Relaxed structures from a DFT study of a neutral Sb atom on Si's site in clean Si(001)-2×1, strained by −1.5% in its plane

They can include metastable forms and reference structures, such as a clean host or a free molecule. Learned potentials proposed many of the starting structures, and made any amorphous part.

A slab (H32SbSi223, net moment 1 μB), relaxed in r2SCAN+rVV10 with the first 64 atoms held:
256
Lattice="15.1441 0 0 0 15.1441 0 0 0 32.5" pbc="T T F"
H 1.122 1.893 6
H 2.664 1.893 6
H 4.908 1.893 6
H 6.45 1.893 6
H 8.694 1.893 6
H 10.236 1.893 6
H 12.48 1.893 6
H 14.022 1.893 6
H 1.122 5.679 6
H 2.664 5.679 6
H 4.908 5.679 6
H 6.45 5.679 6
H 8.694 5.679 6
H 10.236 5.679 6
H 12.48 5.679 6
H 14.022 5.679 6
H 1.122 9.465 6
H 2.664 9.465 6
H 4.908 9.465 6
H 6.45 9.465 6
H 8.694 9.465 6
H 10.236 9.465 6
H 12.48 9.465 6
H 14.022 9.465 6
H 1.122 13.251 6
H 2.664 13.251 6
H 4.908 13.251 6
H 6.45 13.251 6
H 8.694 13.251 6
H 10.236 13.251 6
H 12.48 13.251 6
H 14.022 13.251 6
Si 0 1.893 6.98
Si 3.786 1.893 6.98
Si 7.572 1.893 6.98
Si 11.358 1.893 6.98
Si 0 5.679 6.98
Si 3.786 5.679 6.98
Si 7.572 5.679 6.98
Si 11.358 5.679 6.98
Si 0 9.465 6.98
Si 3.786 9.465 6.98
Si 7.572 9.465 6.98
Si 11.358 9.465 6.98
Si 0 13.251 6.98
Si 3.786 13.251 6.98
Si 7.572 13.251 6.98
Si 11.358 13.251 6.98
Si 0 0 8.354
Si 3.786 0 8.354
Si 7.572 0 8.354
Si 11.358 0 8.354
Si 0 3.786 8.354
Si 3.786 3.786 8.354
Si 7.572 3.786 8.354
Si 11.358 3.786 8.354
Si 0 7.572 8.354
Si 3.786 7.572 8.354
Si 7.572 7.572 8.354
Si 11.358 7.572 8.354
Si 0 11.358 8.354
Si 3.786 11.358 8.354
Si 7.572 11.358 8.354
Si 11.358 11.358 8.354
Si 1.893 0 9.723
Si 5.679 0 9.729
Si 9.465 0 9.722
Si 13.251 0.001 9.729
Si 1.893 3.786 9.723
Si 5.679 3.786 9.729
Si 9.465 3.786 9.723
Si 13.251 3.786 9.73
Si 1.893 7.572 9.723
Si 5.679 7.572 9.729
Si 9.465 7.572 9.723
Si 13.251 7.572 9.73
Si 1.893 11.358 9.722
Si 5.679 11.358 9.729
Si 9.465 11.358 9.723
Si 13.251 11.357 9.729
Si 1.893 1.893 11.093
Si 5.679 1.893 11.106
Si 9.465 1.893 11.093
Si 13.251 1.893 11.107
Si 1.893 5.679 11.093
Si 5.679 5.679 11.106
Si 9.465 5.679 11.093
Si 13.251 5.679 11.106
Si 1.893 9.465 11.093
Si 5.679 9.465 11.106
Si 9.465 9.465 11.093
Si 13.251 9.465 11.107
Si 1.893 13.251 11.093
Si 5.679 13.251 11.105
Si 9.465 13.251 11.093
Si 13.251 13.251 11.103
Si 0.008 1.893 12.474
Si 3.778 1.893 12.473
Si 7.58 1.892 12.473
Si 11.35 1.893 12.474
Si 0.008 5.679 12.474
Si 3.778 5.679 12.473
Si 7.58 5.679 12.474
Si 11.351 5.679 12.474
Si 0.008 9.465 12.474
Si 3.778 9.466 12.473
Si 7.58 9.465 12.473
Si 11.35 9.465 12.474
Si 0.006 13.251 12.471
Si 3.779 13.251 12.473
Si 7.579 13.251 12.473
Si 11.352 13.252 12.471
Si 3.771 0 13.848
Si 7.581 -0.001 13.848
Si 11.345 -0.001 13.847
Si 0.015 3.786 13.848
Si 3.776 3.786 13.847
Si 7.589 3.785 13.847
Si 11.35 3.786 13.848
Si 0.008 7.572 13.848
Si 3.769 7.573 13.847
Si 7.582 7.572 13.847
Si 11.343 7.572 13.849
Si 0.013 11.359 13.847
Si 3.777 11.359 13.848
Si 7.587 11.358 13.848
Si 11.35 11.36 13.846
Si 0.008 15.142 13.846
Si 13.249 0 15.198
Si 1.897 3.785 15.248
Si 5.683 3.783 15.195
Si 9.47 3.785 15.248
Si 13.255 3.785 15.199
Si 1.889 7.573 15.248
Si 5.675 7.575 15.195
Si 9.461 7.573 15.248
Si 13.247 7.573 15.199
Si 1.895 11.362 15.244
Si 5.683 11.36 15.198
Si 9.47 11.362 15.244
Si 13.254 11.358 15.198
Si 1.888 15.14 15.244
Si 5.675 15.142 15.198
Si 9.463 15.14 15.244
Si 1.887 1.888 16.627
Si 5.681 1.892 16.562
Si 9.474 1.888 16.627
Si 13.254 1.893 16.564
Si 1.89 5.679 16.633
Si 5.679 5.679 16.555
Si 9.468 5.679 16.633
Si 13.251 5.679 16.561
Si 1.884 9.47 16.627
Si 5.678 9.466 16.562
Si 9.471 9.47 16.627
Si 13.248 9.465 16.564
Si 1.895 13.251 16.635
Si 5.679 13.251 16.565
Si 9.463 13.251 16.635
Si 13.251 13.251 16.562
Si 3.817 1.878 17.962
Si 7.545 1.879 17.962
Si 11.398 1.888 17.973
Si 15.11 1.893 17.976
Si 3.826 5.68 17.966
Si 7.532 5.678 17.966
Si 11.396 5.681 17.974
Si 15.106 5.677 17.974
Si 3.813 9.479 17.962
Si 7.542 9.481 17.962
Si 11.392 9.464 17.976
Si 15.104 9.47 17.973
Si 3.824 13.251 17.976
Si 7.534 13.251 17.977
Si 11.393 13.252 17.97
Si 15.109 13.25 17.97
Si 3.794 3.776 19.324
Si 7.531 3.777 19.329
Si 11.402 3.785 19.341
Si 3.828 7.581 19.329
Si 7.565 7.582 19.325
Si 15.099 7.573 19.341
Si 11.391 11.361 19.345
Si 15.068 11.362 19.35
Si 15.111 15.141 19.345
Si 7.54 -0.001 19.354
Si 15.071 3.787 19.354
Si 11.431 7.571 19.354
Si 3.818 11.36 19.354
Si 7.496 11.361 19.357
Si 3.863 15.142 19.357
Si 11.434 15.14 19.35
Si 9.49 -0.001 20.619
Si 1.87 3.781 20.628
Si 9.461 3.782 20.617
Si 1.897 7.576 20.616
Si 9.488 7.577 20.63
Si 1.867 11.36 20.617
Si 9.444 11.363 20.615
Si 1.915 15.139 20.614
Si 5.655 3.645 20.747
Si 5.704 7.713 20.748
Si 13.226 3.784 20.833
Si 13.276 7.574 20.833
Si 5.649 11.371 20.84
Si 13.221 11.366 20.826
Si 5.709 15.132 20.84
Si 13.281 15.136 20.825
Si 1.889 1.884 21.966
Si 9.476 1.893 21.964
Si 1.853 5.685 21.964
Si 9.506 5.673 21.966
Si 1.882 9.465 21.962
Si 9.469 9.474 21.968
Si 1.893 13.251 21.971
Si 9.465 13.252 21.971
Si 13.252 1.883 22.233
Si 13.251 5.679 22.244
Si 13.25 9.475 22.233
Si 13.251 13.251 22.248
Si 5.685 1.861 22.28
Sb 5.68 5.679 22.327
Si 5.675 9.498 22.28
Si 5.679 13.251 22.26
Si 3.669 1.789 23.52
Si 11.269 1.776 23.502
Si 0.09 1.981 23.501
Si 7.7 2.001 23.516
Si 0.078 5.568 23.525
Si 11.28 5.789 23.525
Si 3.659 9.36 23.514
Si 11.267 9.376 23.503
Si 0.09 9.581 23.501
Si 7.69 9.571 23.522
Si 0.098 13.135 23.513
Si 7.674 13.13 23.518
Si 3.685 13.374 23.518
Si 11.259 13.366 23.513
Si 7.877 5.533 23.656
Si 3.482 5.825 23.655
Si 2.735 3.75 24.327
Si 10.425 3.775 24.288
Si 0.936 7.582 24.285
Si 8.622 7.609 24.328
Si 2.794 11.375 24.253
Si 10.373 11.368 24.261
Si 0.984 15.133 24.26
Si 8.564 15.129 24.253
Si 3.196 0.005 25.016
Si 10.774 0.003 25.002
Si 0.514 3.76 25.008
Si 10.843 7.597 25.009
Si 0.584 11.353 25.001
Si 8.161 11.355 25.017
Si 8.226 3.708 25.102
Si 3.135 7.651 25.099

A slab (H32SbSi223, net moment 1 μB), relaxed in r2SCAN+rVV10 with the first 64 atoms held:
256
Lattice="15.1441 0 0 0 15.1441 0 0 0 32.5" pbc="T T F"
H 1.122 1.893 6
H 2.664 1.893 6
H 4.908 1.893 6
H 6.45 1.893 6
H 8.694 1.893 6
H 10.236 1.893 6
H 12.48 1.893 6
H 14.022 1.893 6
H 1.122 5.679 6
H 2.664 5.679 6
H 4.908 5.679 6
H 6.45 5.679 6
H 8.694 5.679 6
H 10.236 5.679 6
H 12.48 5.679 6
H 14.022 5.679 6
H 1.122 9.465 6
H 2.664 9.465 6
H 4.908 9.465 6
H 6.45 9.465 6
H 8.694 9.465 6
H 10.236 9.465 6
H 12.48 9.465 6
H 14.022 9.465 6
H 1.122 13.251 6
H 2.664 13.251 6
H 4.908 13.251 6
H 6.45 13.251 6
H 8.694 13.251 6
H 10.236 13.251 6
H 12.48 13.251 6
H 14.022 13.251 6
Si 0 1.893 6.98
Si 3.786 1.893 6.98
Si 7.572 1.893 6.98
Si 11.358 1.893 6.98
Si 0 5.679 6.98
Si 3.786 5.679 6.98
Si 7.572 5.679 6.98
Si 11.358 5.679 6.98
Si 0 9.465 6.98
Si 3.786 9.465 6.98
Si 7.572 9.465 6.98
Si 11.358 9.465 6.98
Si 0 13.251 6.98
Si 3.786 13.251 6.98
Si 7.572 13.251 6.98
Si 11.358 13.251 6.98
Si 0 0 8.354
Si 3.786 0 8.354
Si 7.572 0 8.354
Si 11.358 0 8.354
Si 0 3.786 8.354
Si 3.786 3.786 8.354
Si 7.572 3.786 8.354
Si 11.358 3.786 8.354
Si 0 7.572 8.354
Si 3.786 7.572 8.354
Si 7.572 7.572 8.354
Si 11.358 7.572 8.354
Si 0 11.358 8.354
Si 3.786 11.358 8.354
Si 7.572 11.358 8.354
Si 11.358 11.358 8.354
Si 1.893 0 9.723
Si 5.679 0 9.729
Si 9.465 0 9.722
Si 13.251 0 9.727
Si 1.893 3.785 9.723
Si 5.679 3.785 9.73
Si 9.465 3.785 9.723
Si 13.251 3.786 9.73
Si 1.893 7.572 9.723
Si 5.679 7.572 9.73
Si 9.465 7.572 9.723
Si 13.251 7.572 9.729
Si 1.893 11.359 9.723
Si 5.679 11.359 9.73
Si 9.465 11.359 9.723
Si 13.251 11.359 9.73
Si 1.893 1.892 11.094
Si 5.679 1.892 11.106
Si 9.465 1.892 11.093
Si 13.251 1.891 11.104
Si 1.892 5.679 11.093
Si 5.679 5.679 11.106
Si 9.466 5.679 11.093
Si 13.251 5.679 11.106
Si 1.892 9.466 11.093
Si 5.679 9.465 11.106
Si 9.466 9.465 11.093
Si 13.251 9.465 11.106
Si 1.893 13.252 11.094
Si 5.679 13.252 11.106
Si 9.465 13.252 11.093
Si 13.251 13.254 11.104
Si 0.006 1.889 12.472
Si 3.779 1.891 12.474
Si 7.58 1.891 12.474
Si 11.352 1.889 12.472
Si 0.007 5.678 12.474
Si 3.778 5.678 12.473
Si 7.58 5.677 12.473
Si 11.351 5.679 12.474
Si 0.007 9.466 12.474
Si 3.778 9.467 12.473
Si 7.58 9.466 12.473
Si 11.351 9.466 12.474
Si 0.006 13.254 12.472
Si 3.779 13.253 12.474
Si 7.58 13.253 12.474
Si 11.352 13.255 12.472
Si 0.011 3.782 13.844
Si 3.776 3.785 13.847
Si 7.589 3.784 13.847
Si 11.354 3.782 13.844
Si 0.008 7.572 13.848
Si 3.767 7.572 13.845
Si 7.584 7.572 13.845
Si 11.344 7.572 13.848
Si 0.011 11.361 13.845
Si 3.776 11.36 13.847
Si 7.589 11.359 13.847
Si 11.354 11.362 13.844
Si 0.01 0 13.852
Si 3.77 0 13.852
Si 7.581 0 13.852
Si 11.342 0 13.852
Si 5.675 0 15.202
Si 13.248 0 15.2
Si 1.892 3.776 15.241
Si 5.683 3.78 15.195
Si 9.475 3.775 15.24
Si 13.255 3.784 15.2
Si 1.888 7.572 15.248
Si 5.675 7.572 15.19
Si 9.462 7.572 15.247
Si 13.247 7.572 15.2
Si 1.892 11.368 15.241
Si 5.683 11.364 15.196
Si 9.475 11.369 15.24
Si 13.255 11.36 15.2
Si 1.89 0 15.254
Si 9.46 0 15.254
Si 1.893 1.893 16.64
Si 5.679 1.892 16.569
Si 9.465 1.893 16.639
Si 13.252 1.892 16.566
Si 1.877 5.668 16.62
Si 5.679 5.679 16.551
Si 9.481 5.668 16.619
Si 13.25 5.678 16.563
Si 1.877 9.476 16.62
Si 5.679 9.465 16.552
Si 9.481 9.476 16.619
Si 13.25 9.466 16.564
Si 1.893 13.251 16.64
Si 5.679 13.252 16.568
Si 9.465 13.251 16.64
Si 13.252 13.252 16.565
Si 3.813 5.642 17.947
Si 7.545 5.64 17.945
Si 3.812 9.501 17.947
Si 7.546 9.504 17.945
Si 3.824 1.889 17.98
Si 7.534 1.89 17.98
Si 11.396 1.891 17.976
Si 15.108 1.894 17.977
Si 11.397 5.678 17.978
Si 15.104 5.674 17.978
Si 11.397 9.466 17.979
Si 15.104 9.47 17.978
Si 3.825 13.255 17.98
Si 7.534 13.254 17.98
Si 11.396 13.253 17.976
Si 15.107 13.251 17.977
Si 3.714 7.572 19.246
Si 7.687 7.572 19.235
Si 15.112 0 19.349
Si 11.397 3.784 19.349
Si 15.091 7.572 19.345
Si 11.397 11.36 19.349
Si 3.863 0 19.364
Si 7.538 0 19.36
Si 11.434 0 19.353
Si 3.813 3.779 19.362
Si 7.501 3.779 19.366
Si 15.066 3.784 19.357
Si 11.447 7.572 19.356
Si 3.814 11.365 19.362
Si 7.5 11.365 19.366
Si 15.066 11.36 19.357
Si 1.914 0 20.621
Si 9.49 0 20.621
Si 1.865 3.781 20.625
Si 9.45 3.781 20.619
Si 1.872 7.572 20.639
Si 9.521 7.572 20.646
Si 1.865 11.364 20.625
Si 9.45 11.365 20.618
Si 5.708 0 20.848
Si 13.281 0 20.828
Si 5.649 3.747 20.842
Si 13.223 3.785 20.838
Si 13.279 7.572 20.841
Si 5.649 11.396 20.843
Si 13.223 11.359 20.838
Sb 5.712 7.572 20.873
Si 1.892 1.889 21.973
Si 9.468 1.892 21.97
Si 1.892 5.67 21.975
Si 9.459 5.664 21.979
Si 1.892 9.474 21.973
Si 9.459 9.481 21.975
Si 1.892 13.255 21.975
Si 9.468 13.253 21.973
Si 13.253 1.888 22.243
Si 13.253 13.257 22.244
Si 5.679 1.876 22.276
Si 13.252 5.678 22.251
Si 13.252 9.466 22.25
Si 5.679 13.268 22.277
Si 5.668 5.508 22.407
Si 5.668 9.635 22.407
Si 3.674 1.781 23.527
Si 11.265 1.777 23.508
Si 0.095 1.996 23.511
Si 7.685 2.003 23.524
Si 0.099 5.568 23.519
Si 11.258 5.783 23.514
Si 11.257 9.364 23.512
Si 0.099 9.574 23.518
Si 0.094 13.145 23.512
Si 7.684 13.137 23.526
Si 3.674 13.366 23.529
Si 11.266 13.369 23.511
Si 7.713 5.536 23.573
Si 3.638 5.775 23.567
Si 3.637 9.372 23.565
Si 7.713 9.606 23.571
Si 2.764 3.764 24.297
Si 10.395 3.775 24.269
Si 0.97 7.57 24.28
Si 8.543 7.57 24.297
Si 2.764 11.383 24.297
Si 10.394 11.372 24.27
Si 0.98 15.142 24.264
Si 8.569 15.142 24.259
Si 3.189 0.002 25.02
Si 10.78 0.002 25.006
Si 0.548 3.775 25.012
Si 3.182 7.574 25.05
Si 10.766 7.574 24.992
Si 0.548 11.365 25.013
Si 8.195 3.752 25.054
Si 8.194 11.387 25.055

A slab (H32SbSi223, net moment 1 μB), relaxed in r2SCAN+rVV10 with the first 64 atoms held:
256
Lattice="15.1441 0 0 0 15.1441 0 0 0 32.5" pbc="T T F"
H 1.122 1.893 6
H 2.664 1.893 6
H 4.908 1.893 6
H 6.45 1.893 6
H 8.694 1.893 6
H 10.236 1.893 6
H 12.48 1.893 6
H 14.022 1.893 6
H 1.122 5.679 6
H 2.664 5.679 6
H 4.908 5.679 6
H 6.45 5.679 6
H 8.694 5.679 6
H 10.236 5.679 6
H 12.48 5.679 6
H 14.022 5.679 6
H 1.122 9.465 6
H 2.664 9.465 6
H 4.908 9.465 6
H 6.45 9.465 6
H 8.694 9.465 6
H 10.236 9.465 6
H 12.48 9.465 6
H 14.022 9.465 6
H 1.122 13.251 6
H 2.664 13.251 6
H 4.908 13.251 6
H 6.45 13.251 6
H 8.694 13.251 6
H 10.236 13.251 6
H 12.48 13.251 6
H 14.022 13.251 6
Si 0 1.893 6.98
Si 3.786 1.893 6.98
Si 7.572 1.893 6.98
Si 11.358 1.893 6.98
Si 0 5.679 6.98
Si 3.786 5.679 6.98
Si 7.572 5.679 6.98
Si 11.358 5.679 6.98
Si 0 9.465 6.98
Si 3.786 9.465 6.98
Si 7.572 9.465 6.98
Si 11.358 9.465 6.98
Si 0 13.251 6.98
Si 3.786 13.251 6.98
Si 7.572 13.251 6.98
Si 11.358 13.251 6.98
Si 0 0 8.354
Si 3.786 0 8.354
Si 7.572 0 8.354
Si 11.358 0 8.354
Si 0 3.786 8.354
Si 3.786 3.786 8.354
Si 7.572 3.786 8.354
Si 11.358 3.786 8.354
Si 0 7.572 8.354
Si 3.786 7.572 8.354
Si 7.572 7.572 8.354
Si 11.358 7.572 8.354
Si 0 11.358 8.354
Si 3.786 11.358 8.354
Si 7.572 11.358 8.354
Si 11.358 11.358 8.354
Si 1.893 3.785 9.723
Si 5.679 3.785 9.73
Si 9.465 3.785 9.722
Si 13.251 3.785 9.73
Si 1.893 7.573 9.723
Si 5.679 7.573 9.73
Si 9.465 7.574 9.722
Si 13.252 7.573 9.73
Si 1.892 11.361 9.721
Si 5.679 11.36 9.73
Si 9.465 11.36 9.723
Si 13.252 11.361 9.729
Si 1.892 15.141 9.721
Si 5.68 15.143 9.73
Si 9.465 15.143 9.723
Si 13.252 15.141 9.729
Si 1.888 1.889 11.089
Si 5.678 1.892 11.107
Si 9.466 1.892 11.093
Si 13.256 1.889 11.103
Si 1.891 5.679 11.092
Si 5.676 5.679 11.105
Si 9.468 5.679 11.091
Si 13.254 5.679 11.106
Si 1.888 9.469 11.089
Si 5.678 9.466 11.107
Si 9.466 9.467 11.093
Si 13.256 9.469 11.103
Si 1.893 13.251 11.096
Si 5.679 13.251 11.11
Si 9.465 13.251 11.096
Si 13.252 13.251 11.11
Si 0.008 1.89 12.477
Si 3.772 1.882 12.466
Si 7.58 1.888 12.475
Si 11.356 1.882 12.466
Si 0.008 5.679 12.478
Si 3.776 5.679 12.473
Si 7.58 5.679 12.468
Si 11.352 5.679 12.473
Si 0.008 9.468 12.477
Si 3.772 9.476 12.466
Si 7.58 9.47 12.475
Si 11.356 9.476 12.466
Si 0.008 13.251 12.478
Si 3.778 13.251 12.478
Si 7.58 13.251 12.478
Si 11.35 13.251 12.478
Si 3.758 3.775 13.834
Si 7.589 3.788 13.842
Si 11.366 3.776 13.834
Si 3.752 7.583 13.834
Si 7.582 7.57 13.842
Si 11.36 7.583 13.833
Si 3.767 -0.001 13.855
Si 7.581 -0.001 13.856
Si 11.344 -0.001 13.854
Si 0.017 3.784 13.851
Si 0.01 7.574 13.851
Si 0.017 11.359 13.854
Si 3.774 11.36 13.855
Si 7.588 11.359 13.856
Si 11.351 11.36 13.855
Si 0.01 15.143 13.854
Si 5.669 3.751 15.171
Si 9.484 3.751 15.224
Si 13.259 3.782 15.204
Si 5.661 7.608 15.171
Si 9.476 7.608 15.224
Si 13.251 7.577 15.203
Si 5.683 11.362 15.204
Si 13.257 11.361 15.205
Si 5.674 15.14 15.204
Si 13.249 15.142 15.204
Si 1.894 3.782 15.257
Si 1.886 7.576 15.257
Si 1.896 11.36 15.257
Si 9.47 11.362 15.255
Si 1.888 15.141 15.257
Si 9.461 15.14 15.255
Si 5.519 5.679 16.458
Si 9.623 5.68 16.533
Si 1.889 1.89 16.643
Si 5.669 1.886 16.576
Si 9.474 1.885 16.649
Si 13.255 1.89 16.569
Si 1.874 5.679 16.64
Si 13.27 5.68 16.563
Si 1.889 9.468 16.644
Si 5.669 9.472 16.577
Si 9.474 9.473 16.649
Si 13.254 9.468 16.57
Si 1.892 13.251 16.647
Si 5.678 13.251 16.575
Si 9.467 13.251 16.648
Si 13.252 13.251 16.572
Si 3.816 1.885 17.987
Si 7.534 1.852 17.975
Si 11.403 1.884 17.985
Si 15.106 1.891 17.985
Si 3.783 5.68 18.001
Sb 7.532 5.68 17.996
Si 11.44 5.681 18.002
Si 15.106 5.677 17.991
Si 3.816 9.472 17.987
Si 7.534 9.509 17.976
Si 11.403 9.472 17.985
Si 15.106 9.468 17.985
Si 15.106 13.25 17.986
Si 3.822 13.252 17.986
Si 7.535 13.25 17.985
Si 11.398 13.252 17.985
Si 15.108 -0.001 19.36
Si 3.818 3.775 19.361
Si 11.4 3.775 19.357
Si 15.066 3.781 19.364
Si 3.862 7.583 19.365
Si 11.442 7.584 19.365
Si 15.109 7.575 19.359
Si 3.819 11.362 19.365
Si 7.495 11.377 19.378
Si 11.394 11.362 19.362
Si 15.064 11.358 19.364
Si 3.863 15.14 19.368
Si 7.537 15.126 19.372
Si 11.435 15.141 19.368
Si 7.499 3.62 19.493
Si 7.545 7.739 19.491
Si 1.913 -0.001 20.625
Si 9.49 0.002 20.632
Si 1.868 3.784 20.628
Si 1.914 7.574 20.627
Si 1.867 11.359 20.626
Si 9.448 11.363 20.632
Si 9.481 3.774 20.668
Si 9.527 7.59 20.675
Si 13.28 -0.001 20.848
Si 13.221 11.358 20.848
Si 5.612 3.768 20.894
Si 13.224 3.783 20.851
Si 5.672 7.589 20.893
Si 13.284 7.573 20.852
Si 5.644 11.361 20.856
Si 5.703 15.141 20.855
Si 1.895 1.89 21.977
Si 9.481 1.877 22.007
Si 1.894 5.679 21.973
Si 9.461 5.68 21.998
Si 1.894 9.468 21.976
Si 9.477 9.491 22.01
Si 1.889 13.252 21.976
Si 9.464 13.255 21.98
Si 5.67 1.871 22.294
Si 13.248 1.889 22.265
Si 5.682 5.678 22.284
Si 13.248 5.678 22.261
Si 5.668 9.485 22.294
Si 13.249 9.468 22.265
Si 5.676 13.251 22.273
Si 13.245 13.25 22.26
Si 3.671 1.769 23.542
Si 11.268 1.771 23.547
Si 0.102 2.003 23.518
Si 7.678 1.998 23.535
Si 0.101 5.568 23.516
Si 7.677 5.568 23.539
Si 3.675 5.789 23.527
Si 11.258 5.781 23.527
Si 3.67 9.36 23.541
Si 0.102 9.577 23.521
Si 7.675 9.581 23.539
Si 0.095 13.139 23.518
Si 7.676 13.139 23.525
Si 3.674 13.361 23.527
Si 11.252 13.358 23.521
Si 11.27 9.359 23.55
Si 2.797 3.782 24.274
Si 10.384 3.776 24.279
Si 0.981 7.572 24.266
Si 8.55 7.575 24.279
Si 2.784 11.363 24.278
Si 10.378 11.358 24.279
Si 0.976 15.141 24.268
Si 8.559 15.138 24.278
Si 0.582 3.786 25.011
Si 8.17 3.781 25.023
Si 3.19 7.569 25.024
Si 10.765 7.564 25.015
Si 0.57 11.36 25.016
Si 8.163 11.365 25.027
Si 3.182 15.134 25.03
Si 10.771 15.129 25.029
